Relaxed structures: Pm-3m TmTl(110) on Fm-3m Cu(110)

1 cell of TmTl(110) on 2 of Cu(110), with [001] along [001]; the film is strained by −3.7% and −3.7% in the plane and +3.9% along its normal. The learned potential PET-MAD placed the film on the substrate, for up to three pairs of terminations. DFT then relaxed up to 6 Å on each side of the interface, with the rest of the substrate held and the rest of the film rigid, and the same atoms of each slab alone.

The interface (20 Cu, 5 Tl and 5 Tm atoms), relaxed in r2SCAN+rVV10:
30
Lattice="0 3.5694 0 -5.0479 0 0 0 0 38.4" pbc="T T F"
Cu -3.782 1.783 6.923
Cu -1.258 1.783 6.923
Cu -5.044 3.568 8.058
Cu -2.52 3.568 8.058
Cu -3.781 1.785 9.355
Cu -1.257 1.785 9.355
Cu -5.046 0 10.59
Cu -2.523 0 10.59
Cu -3.786 1.785 11.829
Cu -1.262 1.785 11.829
Cu -2.531 0.001 13.09
Cu -0.005 0.001 13.09
Cu -3.797 1.786 14.34
Cu -1.273 1.786 14.342
Cu -2.539 0.003 15.591
Cu -0.017 0.003 15.592
Cu -3.807 1.788 16.883
Cu -1.283 1.788 16.866
Cu -2.547 0.004 18.066
Cu -0.024 0.004 18.069
Tm -3.817 1.79 19.906
Tl -1.293 0.007 20.477
Tl -3.875 0.01 22.893
Tm -1.352 1.794 23.013
Tl -1.357 0.019 25.694
Tm -3.881 1.803 25.694
Tl -3.883 0.016 28.512
Tm -1.36 1.8 28.455
Tm -3.894 1.783 31.312
Tl -1.371 3.568 31.371

The strained slab of Pm-3m TmTl(110) alone (5 Tl and 5 Tm atoms), relaxed in r2SCAN+rVV10:
10
Lattice="0 3.5694 0 -5.0479 0 0 0 0 25.6" pbc="T T F"
Tl -1.419 0.069 7.11
Tm -3.943 1.854 7.344
Tm -1.414 1.86 10.041
Tl -3.938 0.075 10.083
Tl -1.41 0.079 12.8
Tm -3.934 1.863 12.8
Tl -3.937 0.076 15.619
Tm -1.413 1.86 15.562
Tm -3.947 1.843 18.419
Tl -1.425 0.059 18.477
